Relaxed structures: Fm-3m TaC(100) on P63mc BeO(11-20)

2 cells of TaC(100) on 1 of BeO(11-20), with [010] along [0001]; the film is strained by +4.5% and −2.0% in the plane and −0.1% along its normal. The learned potential PET-MAD placed the film on the substrate, for up to three pairs of terminations. DFT then relaxed up to 6 Å on each side of the interface, with the rest of the substrate held and the rest of the film rigid, and the same atoms of each slab alone.

The interface (24 Be, 12 C, 24 O and 12 Ta atoms), relaxed in r2SCAN+rVV10:
72
Lattice="4.3662 0 0 0 4.657 0 0 0 40.96" pbc="T T F"
O 2.756 0.756 6.577
O 0.573 3.904 6.577
Be 4.259 0.61 6.758
Be 2.075 4.052 6.758
Be 2.186 1.57 7.841
Be 0.002 3.09 7.84
O 0.538 1.551 7.873
O 2.72 3.108 7.872
O 2.716 0.781 9.23
Be 4.362 0.772 9.246
O 0.533 3.877 9.23
Be 2.179 3.886 9.246
O 0.533 1.552 10.568
Be 2.183 1.552 10.568
Be 0 3.105 10.568
O 2.716 3.105 10.568
Be 0 0.776 11.912
O 2.716 0.776 11.912
O 0.533 3.881 11.912
Be 2.183 3.881 11.912
O 0.533 1.552 13.257
Be 2.183 1.552 13.257
Be 0 3.105 13.257
O 2.716 3.105 13.257
Be 0 0.776 14.601
O 2.716 0.776 14.601
O 0.533 3.881 14.601
Be 2.183 3.881 14.601
O 0.533 1.552 15.945
Be 2.183 1.552 15.945
Be 0 3.105 15.945
O 2.716 3.105 15.945
O 2.716 0.777 17.291
Be 4.365 0.775 17.287
O 0.532 3.88 17.291
Be 2.181 3.882 17.286
O 0.532 1.55 18.624
Be 2.18 1.556 18.634
O 2.715 3.107 18.624
Be 4.364 3.101 18.634
O 2.723 0.773 19.992
Be 4.361 0.762 19.969
O 0.539 3.884 19.992
Be 2.177 3.895 19.969
O 0.56 1.562 21.236
O 2.743 3.095 21.236
Be 2.178 1.58 21.302
Be 4.362 3.077 21.303
C 2.564 1.135 23.178
C 0.381 3.521 23.178
Ta 0.376 1.133 23.353
Ta 2.559 3.525 23.353
Ta 2.55 1.122 25.484
C 0.365 1.183 25.484
Ta 0.366 3.534 25.484
C 2.548 3.473 25.484
Ta 0.368 1.156 27.66
C 2.552 1.172 27.712
C 0.368 3.484 27.712
Ta 2.551 3.501 27.66
C 0.368 1.164 29.922
Ta 2.551 1.164 29.922
Ta 0.368 3.492 29.922
C 2.551 3.492 29.922
Ta 0.368 1.167 32.09
Ta 2.551 3.495 32.09
C 2.549 1.166 32.161
C 0.366 3.495 32.161
Ta 2.553 1.169 34.212
Ta 0.37 3.498 34.212
C 0.37 1.169 34.43
C 2.553 3.497 34.43

The slab of P63mc BeO(11-20) alone (24 Be and 24 O atoms), relaxed in r2SCAN+rVV10:
48
Lattice="4.3662 0 0 0 4.657 0 0 0 28" pbc="T T F"
O 2.756 0.756 6.651
O 0.573 3.904 6.651
Be 4.259 0.61 6.832
Be 2.075 4.052 6.832
O 0.538 1.551 7.947
Be 2.186 1.57 7.915
Be 0.002 3.09 7.914
O 2.72 3.108 7.946
O 2.716 0.781 9.304
Be 4.362 0.772 9.32
O 0.533 3.877 9.304
Be 2.179 3.886 9.32
O 0.533 1.552 10.642
Be 2.183 1.552 10.642
Be 0 3.105 10.642
O 2.716 3.105 10.642
Be 0 0.776 11.986
O 2.716 0.776 11.986
O 0.533 3.881 11.986
Be 2.183 3.881 11.986
O 0.533 1.552 13.331
Be 2.183 1.552 13.331
Be 0 3.105 13.331
O 2.716 3.105 13.331
Be 0 0.776 14.675
O 2.716 0.776 14.675
O 0.533 3.881 14.675
Be 2.183 3.881 14.675
O 0.533 1.552 16.019
Be 2.183 1.552 16.019
Be 0 3.105 16.019
O 2.716 3.105 16.019
Be 0 0.776 17.365
O 2.717 0.775 17.361
O 0.534 3.881 17.361
Be 2.183 3.88 17.365
O 0.532 1.547 18.704
Be 2.181 1.554 18.69
O 2.715 3.109 18.704
Be 4.364 3.102 18.69
Be 0.003 0.76 20.103
O 2.718 0.779 20.067
O 0.534 3.877 20.067
Be 2.186 3.896 20.103
Be 2.071 1.718 21.187
Be 4.254 2.938 21.187
O 0.569 1.577 21.362
O 2.752 3.079 21.361

The strained slab of Fm-3m TaC(100) alone (12 C and 12 Ta atoms), relaxed in r2SCAN+rVV10:
24
Lattice="4.3662 0 0 0 4.657 0 0 0 25.6" pbc="T T F"
C 2.555 1.159 7.193
C 0.372 3.488 7.193
Ta 0.372 1.16 7.373
Ta 2.555 3.488 7.373
C 0.372 1.159 9.441
C 2.555 3.489 9.441
Ta 2.555 1.16 9.495
Ta 0.372 3.487 9.495
Ta 0.372 1.164 11.649
Ta 2.555 3.484 11.649
C 2.555 1.159 11.699
C 0.372 3.488 11.699
C 0.372 1.16 13.906
Ta 2.555 1.16 13.906
Ta 0.372 3.488 13.906
C 2.555 3.488 13.906
Ta 0.372 1.163 16.074
C 2.553 1.162 16.145
C 0.37 3.491 16.145
Ta 2.555 3.491 16.074
Ta 2.558 1.165 18.196
Ta 0.374 3.494 18.196
C 0.374 1.165 18.414
C 2.558 3.493 18.414
